Relaxed structures from a DFT study of an O vacancy holding one H in amorphous InGaZnO4 of low density (5.24 g/cm³)

They can include metastable forms and reference structures, such as a clean host or a free molecule. Learned potentials proposed many of the starting structures, and made any amorphous part.

A periodic cell (Ga24HIn24O95Zn24, charge +1), relaxed in r2SCAN:
168
Lattice="13.4327 0 0 0 13.4327 0 0 0 13.4327" pbc="T T T"
O 3.122 0.473 0.028
O 6.833 5.525 0.02
Zn 6.776 3.382 0.337
O 1.761 2.99 0.408
O 3.936 5.956 0.41
Zn 7.202 12.53 0.442
In 8.872 6.207 0.496
Ga 3.491 2.224 0.636
O 9.718 8.124 0.664
In 5.59 7.094 0.86
O 12.833 9.519 0.943
In 1.535 9.972 0.883
O 12.798 5.109 1.013
Ga 8.496 9.334 1.247
In 4.188 12.739 1.439
In 13.212 7.228 1.503
O 3.318 10.756 1.501
Ga 0.745 3.958 1.647
O 7.237 8.023 1.728
Zn 2.97 6.526 1.993
O 4.282 1.453 2.099
O 9.498 5.146 2.078
O 6.51 13.171 2.141
O 6.941 2.905 2.155
O 1.635 7.954 2.152
Zn 11.288 4.135 2.327
O 12.985 2.979 2.605
O 1.792 5.093 2.634
Ga 12.523 9.963 2.728
O 8.477 10.422 2.695
Ga 5.997 1.498 2.756
O 4.688 7.468 2.798
O 5.681 10.343 2.82
O 10.12 2.773 3
O 0.843 10.579 3.02
Ga 6.199 8.624 3.143
O 12.333 8.091 3.217
Ga 3.901 10.579 3.259
In 8.334 3.926 3.358
O 3.508 12.42 3.495
H 11.539 5.558 3.56
O 11.305 10.931 3.61
In 7.041 11.749 3.606
O 0.032 0.091 3.93
Zn 1.526 8.854 3.855
O 9.455 7.854 4.035
Zn 1.474 12.217 4.018
Ga 13.385 1.924 4.085
Ga 11.063 6.992 4.099
Zn 1.593 4.542 4.438
In 9.615 9.958 4.413
O 5.949 1.135 4.526
O 7.17 5.181 4.51
O 3.424 9.358 4.526
Ga 10.302 2.033 4.626
Zn 11.919 12.533 4.553
O 1.532 2.662 4.657
Zn 7.97 6.88 4.921
O 6.478 8.229 4.882
O 10.342 0.216 4.983
Zn 4.404 13.252 5.039
O 8.57 2.605 5.112
In 4.505 7.555 5.132
O 8.384 11.517 5.21
O 12.001 2.497 5.271
O 5.69 11.823 5.29
O 4.258 5.534 5.411
O 1.004 8.869 5.643
Ga 7.099 1.794 5.806
O 2.106 11.752 5.816
O 11.488 6.917 5.901
O 1.202 5.598 5.96
Zn 6.065 4.861 6.066
Zn 2.047 1.902 6.342
In 0.014 7.259 6.267
O 10.242 9.585 6.345
O 12.353 11.81 6.366
Ga 7.062 11.928 6.468
Ga 9.579 0.131 6.632
O 3.716 0.738 6.552
In 2.673 9.881 6.611
O 8.479 6.696 6.75
O 7.721 0.301 6.752
O 6.053 2.946 6.802
O 0.516 0.98 7.021
In 2.997 5.281 7.011
Zn 10.054 7.748 6.961
O 3.625 8.006 7.024
Ga 11.079 10.889 7.248
In 0.708 12.332 7.211
In 12.341 2.215 7.325
O 3.068 3.272 7.337
O 10.162 1.756 7.428
Ga 4.526 2.187 7.49
O 10.056 12.309 7.908
O 5.833 5.627 7.953
O 7.064 11.271 8.117
O 1.114 10.23 8.172
O 3.906 11.064 8.218
Zn 3.593 13.037 8.219
O 13.171 7.563 8.343
In 7.413 7.058 8.439
O 12.966 3.865 8.512
O 2.4 5.98 8.848
O 11.558 10.002 8.81
O 9.398 8.019 8.898
O 4.409 1.219 9.049
Ga 9.205 2.127 8.951
In 4.158 7.419 9.011
Ga 13.238 9.267 9.03
Zn 5.626 10.308 9.02
O 1.735 12.762 9.014
Zn 6.657 4.274 9.147
O 5.989 8.39 9.077
In 0.173 5.738 9.195
Zn 8.376 12.096 9.156
O 12.202 1.481 9.379
O 7.527 2.565 9.469
Zn 10.965 13.309 9.65
In 2.431 10.805 9.795
Zn 0.33 0.383 9.87
O 9.094 0.403 9.855
Ga 10.122 9.428 9.867
Ga 11.975 3.311 10.05
O 8.145 5.6 9.974
O 10.146 3.179 10.134
O 11.749 5.427 10.24
O 3.333 8.991 10.258
O 12.442 12.39 10.34
In 9.996 6.54 10.387
O 9.175 10.876 10.44
O 5.289 4.08 10.496
Zn 2.574 5.215 10.687
In 4.429 2.258 10.841
O 0.285 9.582 10.794
O 5.969 11.1 10.79
O 2.59 3.336 11.12
O 4 6.55 11.077
O 0.837 6.028 11.194
O 10.727 8.344 11.185
In 7.718 1.18 11.302
Zn 8.815 4.13 11.269
O 3.212 12.131 11.278
O 5.686 0.708 11.503
O 1.031 0.917 11.609
Ga 5.016 12.437 11.572
O 12.916 3.411 11.705
Zn 0.674 7.901 11.771
Ga 3.641 8.219 11.925
In 12.695 11.141 11.908
Ga 1.142 2.688 12.047
Ga 9.221 11.362 12.218
In 4.991 5.057 12.26
In 12.3 5.377 12.322
O 10.004 5.476 12.319
O 7.964 2.877 12.41
Ga 1.98 12.992 12.375
Zn 6.156 10.12 12.454
O 8.451 13.015 12.544
O 5.216 8.536 12.819
O 10.87 10.813 12.793
O 2.123 8.536 12.874
O 12.596 7.349 12.956
Zn 11.2 8.806 13.044
O 0.93 11.644 13.027
O 4.811 3.056 13.088
O 7.939 10.448 13.29
O 5.42 11.94 13.335

A periodic cell (Ga24HIn24O95Zn24, charge +1), relaxed in HSE06:
168
Lattice="13.4327 0 0 0 13.4327 0 0 0 13.4327" pbc="T T T"
O 6.831 5.537 0.02
O 3.102 0.46 0.052
Zn 6.775 3.383 0.337
O 1.771 2.982 0.406
O 3.944 5.968 0.395
In 8.871 6.191 0.494
Zn 7.208 12.52 0.45
Ga 3.499 2.211 0.631
O 9.679 8.11 0.652
In 5.587 7.103 0.85
O 12.841 9.517 0.937
In 1.532 9.968 0.882
O 12.816 5.106 1.004
Ga 8.473 9.327 1.246
In 4.177 12.733 1.442
In 13.208 7.222 1.502
O 3.302 10.762 1.514
Ga 0.749 3.947 1.639
O 7.211 8.032 1.733
Zn 2.975 6.51 1.996
O 4.311 1.434 2.078
O 9.49 5.122 2.06
O 6.959 2.894 2.152
O 1.619 7.928 2.151
O 6.541 13.159 2.156
Zn 11.279 4.112 2.304
O 12.984 2.969 2.591
O 1.808 5.062 2.627
Ga 6.02 1.484 2.745
Ga 12.521 9.959 2.714
O 8.486 10.419 2.685
O 4.678 7.453 2.786
O 5.672 10.335 2.835
O 10.112 2.761 2.998
O 0.839 10.567 3.014
Ga 6.163 8.608 3.142
O 12.321 8.09 3.194
Ga 3.898 10.584 3.266
In 8.337 3.918 3.356
O 3.509 12.42 3.495
H 11.529 5.564 3.561
O 11.306 10.921 3.6
In 7.048 11.725 3.598
Zn 1.525 8.855 3.849
O 0.019 0.086 3.918
O 9.46 7.862 4.048
Zn 1.468 12.215 4.005
Ga 13.372 1.915 4.073
Ga 11.065 7.002 4.102
Zn 1.572 4.529 4.429
In 9.622 9.957 4.403
O 5.955 1.158 4.517
O 7.195 5.167 4.515
O 3.42 9.356 4.524
Ga 10.303 2.032 4.624
O 1.515 2.651 4.643
Zn 11.909 12.525 4.551
Zn 7.963 6.882 4.926
O 6.456 8.219 4.874
O 10.347 0.223 4.999
Zn 4.436 13.271 5.019
O 8.582 2.606 5.116
In 4.501 7.58 5.173
O 8.383 11.495 5.19
O 11.999 2.493 5.272
O 5.715 11.844 5.279
O 4.27 5.574 5.459
O 1.013 8.832 5.644
Ga 7.11 1.794 5.797
O 2.072 11.733 5.814
O 1.206 5.6 5.947
O 11.501 6.928 5.899
Zn 6.081 4.859 6.076
Zn 2.043 1.896 6.323
In 0.015 7.246 6.279
O 10.248 9.6 6.334
O 12.357 11.807 6.374
O 3.712 0.737 6.535
Ga 7.087 11.931 6.454
Ga 9.597 0.153 6.65
In 2.64 9.882 6.61
O 7.742 0.301 6.733
O 6.052 2.929 6.787
O 8.469 6.731 6.755
O 0.504 0.989 7.011
In 2.979 5.268 7.007
Zn 10.049 7.766 6.955
O 3.629 8.054 7.044
In 0.702 12.349 7.2
In 12.347 2.233 7.325
O 3.067 3.271 7.307
Ga 11.081 10.89 7.251
O 10.175 1.768 7.45
Ga 4.522 2.187 7.463
O 10.071 12.318 7.909
O 5.885 5.611 7.96
O 7.077 11.29 8.107
O 1.122 10.227 8.199
O 3.912 11.079 8.213
Zn 3.59 13.052 8.209
O 13.189 7.563 8.346
In 7.415 7.053 8.449
O 12.955 3.887 8.513
O 2.405 5.986 8.832
O 11.553 9.991 8.807
O 9.4 8.009 8.908
O 4.398 1.244 9.031
Ga 9.216 2.132 8.97
In 4.138 7.451 9.018
Ga 13.237 9.27 9.042
Zn 5.648 10.314 9.006
O 1.725 12.762 8.993
O 5.98 8.382 9.061
Zn 6.682 4.285 9.183
In 0.157 5.75 9.21
Zn 8.404 12.09 9.151
O 12.222 1.493 9.373
O 7.545 2.567 9.488
Zn 10.976 13.334 9.669
In 2.466 10.824 9.773
Zn 0.334 0.376 9.888
O 9.098 0.409 9.866
Ga 10.12 9.418 9.87
O 8.161 5.607 9.993
O 10.167 3.175 10.147
Ga 11.99 3.31 10.054
O 11.746 5.437 10.255
O 3.308 8.997 10.269
In 9.993 6.537 10.397
O 9.174 10.864 10.445
O 12.436 12.407 10.379
O 5.301 4.085 10.521
Zn 2.572 5.225 10.674
In 4.438 2.271 10.818
O 0.22 9.563 10.815
O 5.935 11.101 10.793
O 2.604 3.34 11.121
O 3.997 6.555 11.074
O 0.835 6.034 11.185
O 10.694 8.333 11.195
In 7.717 1.176 11.307
Zn 8.846 4.114 11.294
O 3.2 12.147 11.273
O 5.68 0.715 11.472
O 1.045 0.923 11.615
Ga 5.005 12.448 11.576
O 12.936 3.423 11.7
Zn 0.658 7.904 11.791
Ga 3.632 8.217 11.93
In 12.689 11.14 11.92
Ga 1.157 2.691 12.046
Ga 9.219 11.357 12.22
In 4.984 5.059 12.267
In 12.3 5.374 12.325
O 10.012 5.469 12.331
O 7.97 2.86 12.418
Zn 6.15 10.124 12.448
Ga 1.97 12.989 12.386
O 8.445 13.007 12.537
O 5.206 8.54 12.817
O 10.867 10.805 12.787
O 2.118 8.542 12.878
O 12.581 7.334 12.971
Zn 11.175 8.79 13.047
O 0.923 11.639 13.029
O 4.809 3.062 13.094
O 7.931 10.448 13.29
O 5.413 11.966 13.339

A periodic cell (Ga24HIn24O95Zn24, net moment 1 μB), relaxed in r2SCAN:
168
Lattice="13.4327 0 0 0 13.4327 0 0 0 13.4327" pbc="T T T"
O 3.036 0.339 0.086
O 3.864 6.253 0.178
O 1.649 2.836 0.432
Zn 7.178 12.521 0.418
Ga 3.384 2.101 0.633
Zn 7.331 3.849 0.561
In 5.772 6.984 0.741
In 9.558 6.276 0.849
O 9.874 8.313 0.846
O 13.303 5.283 0.861
In 1.53 9.989 0.875
O 12.841 9.553 0.998
Ga 8.476 9.404 1.242
In 13.243 7.328 1.443
In 4.199 12.67 1.446
O 3.31 10.717 1.533
Ga 0.946 4.038 1.671
O 7.22 8.128 1.693
O 8.198 5.184 1.797
H 11.061 5.802 1.907
Zn 3.033 6.582 1.892
O 4.24 1.396 2.088
O 6.462 13.126 2.127
O 6.997 2.808 2.179
O 1.66 7.958 2.176
O 2.248 4.928 2.59
Ga 5.962 1.469 2.707
O 4.743 7.348 2.747
O 8.493 10.51 2.681
O 13.119 3.265 2.787
Ga 12.531 9.994 2.783
Zn 11.616 4.496 2.935
O 5.645 10.34 2.854
Ga 6.129 8.593 3.092
O 0.847 10.607 3.062
O 12.354 8.098 3.241
O 10.156 3.363 3.3
Ga 3.868 10.561 3.303
In 8.123 3.999 3.5
O 3.485 12.398 3.522
O 11.313 10.992 3.636
In 7.015 11.741 3.613
Zn 1.508 8.842 3.867
O 0.05 0.201 3.967
O 9.44 7.84 4.014
Zn 1.461 12.258 4.046
Ga 11.078 7.008 4.113
Ga 0.05 2.046 4.174
Zn 2.14 4.514 4.433
In 9.615 9.974 4.383
O 5.892 1.124 4.499
O 3.423 9.286 4.528
Zn 11.911 12.637 4.551
Ga 10.292 2.228 4.726
O 1.677 2.656 4.736
O 7.026 5.243 4.689
O 10.345 0.375 4.948
O 6.412 8.221 4.851
Zn 7.924 6.933 4.972
Zn 4.387 13.254 5.045
O 8.484 2.592 5.126
In 4.482 7.426 5.08
O 8.404 11.55 5.207
O 12.046 2.579 5.327
O 5.69 11.826 5.309
O 4.087 5.393 5.373
O 0.984 8.822 5.654
Ga 7.014 1.761 5.804
O 2.085 11.709 5.829
O 1.229 5.51 5.872
O 11.493 6.859 5.899
Zn 5.956 4.81 6.191
In 0.052 7.148 6.221
O 10.265 9.577 6.306
Zn 2.043 1.866 6.437
O 12.322 11.86 6.354
Ga 7.075 11.922 6.469
Ga 9.556 0.188 6.59
O 3.706 0.691 6.595
In 2.674 9.813 6.603
O 7.697 0.304 6.751
O 5.99 2.889 6.841
O 8.498 6.735 6.771
Zn 10.088 7.756 6.991
O 3.624 7.904 7.001
O 0.505 0.961 7.134
In 2.92 5.24 7.083
Ga 11.039 10.922 7.219
In 0.692 12.28 7.233
O 10.123 1.811 7.425
In 12.334 2.233 7.375
O 3.054 3.235 7.457
Ga 4.496 2.124 7.588
O 10.018 12.353 7.859
O 5.804 5.631 7.996
O 1.118 10.186 8.149
O 7.081 11.264 8.115
O 3.893 10.966 8.217
Zn 3.57 12.938 8.226
O 13.084 7.558 8.274
O 12.91 3.901 8.532
In 7.422 7.044 8.466
O 2.274 6.014 8.839
O 11.522 10.015 8.775
O 9.406 8.028 8.917
Ga 9.164 2.173 8.97
In 4.139 7.432 9.039
Ga 13.198 9.255 8.957
Zn 5.645 10.291 9.013
O 1.724 12.684 9.033
O 4.364 1.095 9.099
O 5.987 8.383 9.057
Zn 6.585 4.28 9.244
In 0.103 5.779 9.204
Zn 8.332 12.175 9.161
O 12.165 1.519 9.412
O 7.486 2.586 9.509
Zn 10.925 13.348 9.627
Zn 0.332 0.407 9.805
In 2.431 10.707 9.823
O 9.067 0.452 9.869
Ga 10.082 9.475 9.854
O 8.15 5.625 10.014
O 10.098 3.243 10.134
Ga 11.922 3.354 10.076
O 12.43 12.392 10.187
O 11.716 5.479 10.271
O 5.077 3.986 10.375
O 3.303 8.912 10.358
O 9.198 10.966 10.414
In 9.974 6.601 10.495
Zn 2.519 5.146 10.616
O 0.246 9.577 10.724
O 6.013 11.106 10.761
In 4.274 2.174 10.87
O 2.383 3.274 10.985
O 3.954 6.465 10.979
O 0.816 6.056 11.187
O 3.233 12.111 11.24
Zn 8.809 4.206 11.342
O 10.594 8.451 11.256
In 7.682 1.262 11.364
O 5.678 0.696 11.516
O 0.984 0.857 11.595
Ga 5.037 12.421 11.553
O 12.834 3.398 11.736
Zn 0.66 7.933 11.744
In 12.689 11.185 11.776
Ga 1.047 2.637 12.057
Ga 3.631 8.008 12.06
In 4.843 4.915 12.218
Ga 9.228 11.424 12.2
In 12.408 5.411 12.332
Ga 1.97 12.936 12.325
O 10.097 5.509 12.416
Zn 6.15 10.081 12.406
O 8.045 2.918 12.487
O 8.445 13.061 12.559
O 5.249 8.507 12.796
O 10.907 10.94 12.766
O 4.481 2.952 12.921
O 12.527 7.435 12.916
O 2.074 8.536 12.887
O 0.91 11.584 12.945
O 6.621 5.457 13.076
Zn 11.234 8.956 13.059
O 7.959 10.466 13.242
O 5.414 11.89 13.315

A periodic cell (Ga24HIn24O95Zn24, net moment 1 μB), relaxed in HSE06:
168
Lattice="13.4327 0 0 0 13.4327 0 0 0 13.4327" pbc="T T T"
O 3.011 0.316 0.118
O 3.848 6.209 0.208
O 1.659 2.825 0.415
Zn 7.184 12.516 0.432
Ga 3.388 2.076 0.625
Zn 7.343 3.845 0.559
In 5.731 6.995 0.733
O 13.288 5.263 0.839
In 9.592 6.26 0.844
O 9.855 8.291 0.838
In 1.53 9.976 0.873
O 12.85 9.535 0.994
Ga 8.465 9.384 1.24
In 13.253 7.302 1.44
O 3.292 10.723 1.541
In 4.193 12.663 1.452
Ga 0.922 4.01 1.632
O 7.195 8.123 1.672
O 8.265 5.146 1.78
H 11.1 5.816 1.895
Zn 3.038 6.548 1.931
O 4.261 1.377 2.068
O 6.484 13.117 2.148
O 6.986 2.81 2.183
O 1.653 7.935 2.171
O 2.166 4.921 2.608
Ga 5.973 1.458 2.706
O 4.74 7.349 2.739
O 8.489 10.486 2.679
O 13.112 3.234 2.768
Ga 12.532 9.963 2.773
Zn 11.583 4.44 2.89
O 5.638 10.332 2.851
Ga 6.114 8.581 3.075
O 0.841 10.582 3.055
O 12.362 8.07 3.227
O 10.141 3.295 3.254
Ga 3.871 10.563 3.301
In 8.134 3.983 3.485
O 3.482 12.394 3.519
O 11.308 10.95 3.623
In 7.017 11.711 3.608
O 0.011 0.154 3.921
Zn 1.525 8.836 3.859
O 9.455 7.847 4.024
Zn 1.45 12.238 4.026
Ga 13.427 1.982 4.145
Ga 11.082 7.009 4.12
Zn 1.821 4.482 4.399
In 9.609 9.964 4.383
O 5.887 1.145 4.497
O 3.426 9.302 4.534
Zn 11.882 12.595 4.546
Ga 10.275 2.193 4.697
O 1.598 2.615 4.723
O 7.11 5.221 4.712
O 6.433 8.243 4.83
O 10.335 0.351 4.96
Zn 7.934 6.94 4.983
Zn 4.405 13.262 5.031
O 8.491 2.576 5.116
In 4.518 7.513 5.164
O 8.391 11.518 5.192
O 12.018 2.553 5.309
O 5.704 11.837 5.297
O 4.217 5.516 5.495
O 1.009 8.805 5.652
Ga 7.017 1.764 5.797
O 2.052 11.71 5.826
O 1.21 5.542 5.875
O 11.501 6.87 5.903
Zn 6.022 4.842 6.229
In 0.037 7.183 6.239
O 10.265 9.591 6.305
Zn 2.034 1.849 6.418
O 12.321 11.845 6.359
Ga 7.085 11.922 6.458
Ga 9.56 0.204 6.61
O 3.702 0.697 6.577
In 2.652 9.845 6.611
O 7.704 0.302 6.73
O 5.998 2.887 6.833
O 8.477 6.79 6.794
In 2.919 5.223 7.038
Zn 10.081 7.774 6.994
O 3.653 8.018 7.047
O 0.471 0.962 7.085
Ga 11.035 10.924 7.228
In 0.678 12.298 7.224
O 10.125 1.815 7.445
In 12.328 2.244 7.36
O 3.044 3.235 7.402
Ga 4.492 2.139 7.551
O 10.025 12.36 7.863
O 5.879 5.639 8.049
O 7.083 11.287 8.109
O 1.117 10.203 8.169
O 3.897 11.01 8.218
Zn 3.566 12.976 8.227
O 13.114 7.57 8.286
O 12.902 3.916 8.506
In 7.441 7.057 8.51
O 2.291 6.003 8.793
O 11.521 10.014 8.779
O 9.424 8.027 8.94
Ga 9.171 2.178 8.989
In 4.145 7.45 9.044
Ga 13.201 9.269 8.975
Zn 5.657 10.301 9.006
O 1.709 12.702 9.01
O 4.351 1.145 9.078
O 5.992 8.388 9.071
In 0.111 5.782 9.191
Zn 8.355 12.164 9.161
Zn 6.617 4.305 9.311
O 12.185 1.53 9.391
O 7.505 2.596 9.54
Zn 10.932 13.378 9.643
Zn 0.328 0.401 9.831
In 2.459 10.74 9.798
O 9.068 0.458 9.88
Ga 10.093 9.472 9.873
O 10.127 3.24 10.134
Ga 11.943 3.358 10.06
O 8.187 5.643 10.055
O 12.416 12.412 10.238
O 11.73 5.486 10.26
O 3.285 8.934 10.339
O 5.085 4.014 10.413
O 9.197 10.954 10.429
In 9.998 6.604 10.506
Zn 2.53 5.158 10.584
O 0.202 9.576 10.744
O 5.982 11.103 10.772
In 4.295 2.196 10.851
O 2.398 3.284 10.972
O 3.944 6.486 10.986
O 0.819 6.066 11.155
O 3.222 12.129 11.238
O 10.596 8.443 11.269
In 7.686 1.261 11.376
Zn 8.867 4.19 11.366
O 5.683 0.697 11.476
O 1 0.861 11.603
Ga 5.03 12.43 11.559
O 12.861 3.407 11.71
Zn 0.654 7.938 11.749
In 12.685 11.188 11.797
Ga 1.068 2.642 12.038
Ga 3.62 8.046 12.026
Ga 9.229 11.421 12.212
In 4.815 4.913 12.25
In 12.426 5.41 12.31
Ga 1.961 12.929 12.341
O 10.137 5.503 12.42
Zn 6.15 10.083 12.41
O 8.069 2.904 12.493
O 8.444 13.056 12.563
O 5.224 8.514 12.793
O 10.907 10.931 12.767
O 4.461 2.932 12.905
O 12.537 7.418 12.926
O 2.076 8.547 12.877
O 0.903 11.579 12.955
O 6.581 5.449 13.116
Zn 11.231 8.939 13.073
O 7.958 10.462 13.248
O 5.41 11.918 13.322

A periodic cell (Ga24HIn24O95Zn24, charge -1), relaxed in r2SCAN:
168
Lattice="13.4327 0 0 0 13.4327 0 0 0 13.4327" pbc="T T T"
O 3.046 0.326 0.066
O 1.713 2.872 0.378
Zn 7.376 3.777 0.438
Zn 7.208 12.439 0.42
O 4.333 5.888 0.499
Ga 3.429 2.096 0.565
In 6.25 6.685 0.641
O 9.855 8.184 0.813
O 13.182 5.208 0.925
In 1.56 9.922 0.865
In 9.854 6.038 0.999
O 12.868 9.521 1.003
Ga 8.526 9.324 1.259
In 4.218 12.668 1.422
In 13.242 7.285 1.476
O 3.298 10.733 1.529
O 7.935 5.377 1.642
Ga 0.945 3.989 1.661
O 7.145 8.186 1.693
Zn 3.184 6.545 1.901
O 4.285 1.406 2.026
O 7.017 2.823 2.088
O 1.697 7.914 2.132
O 6.493 13.122 2.105
Zn 11.503 4.346 2.321
Ga 6.006 1.474 2.646
O 13.059 3.117 2.621
O 2.171 4.965 2.585
O 8.52 10.503 2.652
Ga 12.562 9.982 2.787
O 5.608 10.378 2.827
O 4.607 7.391 2.961
Ga 6.003 8.597 3.043
O 10.067 3.323 3.105
O 0.874 10.592 3.062
O 12.39 8.108 3.268
Ga 3.842 10.618 3.311
In 8.083 4.094 3.375
O 3.466 12.456 3.489
O 11.331 10.984 3.629
In 7.02 11.71 3.588
H 11.498 5.576 3.781
Zn 1.567 8.811 3.833
O 0.023 0.194 3.936
O 9.478 7.872 4.029
Zn 1.44 12.266 4.032
Ga 13.421 2.046 4.107
Ga 11.115 7.066 4.196
O 5.899 1.199 4.447
Zn 2.059 4.563 4.425
In 9.614 9.997 4.379
Zn 11.883 12.65 4.529
Ga 10.257 2.268 4.592
O 7.038 5.296 4.647
O 3.416 9.384 4.566
O 1.601 2.697 4.681
O 6.418 8.306 4.815
O 10.321 0.41 4.906
Zn 7.901 7.015 4.937
Zn 4.407 13.321 4.975
O 8.48 2.683 5.052
In 4.488 7.474 5.121
O 8.393 11.576 5.184
O 11.99 2.598 5.258
O 5.69 11.888 5.278
O 4.099 5.411 5.387
O 1.01 8.84 5.619
Ga 7.036 1.826 5.747
O 2.068 11.759 5.823
O 1.223 5.53 5.905
O 11.524 7.031 5.99
Zn 5.952 4.848 6.144
In 0.09 7.197 6.267
O 10.177 9.647 6.336
O 12.31 11.875 6.334
Zn 2.016 1.885 6.365
Ga 7.071 11.981 6.445
O 3.687 0.725 6.522
Ga 9.565 0.242 6.568
In 2.668 9.858 6.588
O 7.703 0.362 6.698
O 8.484 6.783 6.732
O 5.992 2.928 6.8
O 0.466 0.989 7.044
Zn 10.061 7.816 7.007
O 3.613 7.943 7.012
In 2.941 5.228 7.076
Ga 11.036 10.95 7.22
In 0.671 12.324 7.215
In 12.301 2.256 7.322
O 10.105 1.849 7.423
O 3.028 3.221 7.42
Ga 4.493 2.141 7.521
O 10.022 12.394 7.84
O 5.759 5.666 7.974
O 1.114 10.22 8.14
O 7.043 11.339 8.103
Zn 3.563 12.953 8.147
O 3.894 10.995 8.189
O 13.197 7.564 8.326
In 7.424 7.045 8.436
O 12.92 3.893 8.498
O 11.549 10.014 8.755
O 2.34 5.993 8.853
O 9.399 8.035 8.922
O 4.393 1.085 9.014
Ga 9.147 2.198 8.977
In 4.177 7.378 9.017
O 5.997 8.384 9.039
Ga 13.228 9.266 8.98
Zn 5.643 10.288 8.993
O 1.719 12.727 9.006
Zn 8.365 12.161 9.136
Zn 6.575 4.295 9.233
In 0.15 5.751 9.214
O 12.171 1.514 9.38
O 7.46 2.584 9.518
Zn 10.934 13.367 9.636
Zn 0.314 0.395 9.825
In 2.44 10.727 9.793
O 9.073 0.452 9.851
O 8.156 5.597 9.894
Ga 10.123 9.46 9.85
Ga 11.915 3.362 10.047
O 10.093 3.272 10.112
O 11.75 5.475 10.233
O 12.413 12.381 10.233
O 4.984 3.995 10.265
O 3.4 8.948 10.299
O 9.211 10.94 10.396
In 9.978 6.57 10.459
Zn 2.562 5.093 10.613
O 0.332 9.569 10.734
In 4.295 2.133 10.789
O 6.002 11.009 10.782
O 2.385 3.212 10.938
O 3.941 6.465 11.061
O 0.855 5.998 11.201
O 10.71 8.413 11.199
O 3.237 12.095 11.229
O 5.692 0.628 11.435
In 7.698 1.201 11.354
Zn 8.743 4.242 11.37
Ga 5.054 12.355 11.549
O 0.959 0.826 11.62
O 12.838 3.389 11.71
Zn 0.762 7.886 11.752
In 12.701 11.132 11.797
Ga 1.047 2.621 12.029
Ga 3.773 8.119 11.972
In 4.887 4.865 12.169
Ga 9.247 11.364 12.196
In 12.365 5.399 12.32
O 10.084 5.508 12.337
Ga 1.97 12.909 12.326
Zn 6.209 9.986 12.427
O 8.214 2.788 12.488
O 8.456 12.995 12.545
O 6.847 5.276 12.64
O 4.55 2.873 12.822
O 5.397 8.343 12.789
O 10.917 10.859 12.763
O 12.628 7.416 12.906
O 2.215 8.493 12.866
O 0.933 11.54 12.947
Zn 11.222 8.85 13.06
O 7.994 10.41 13.253
O 5.43 11.846 13.312
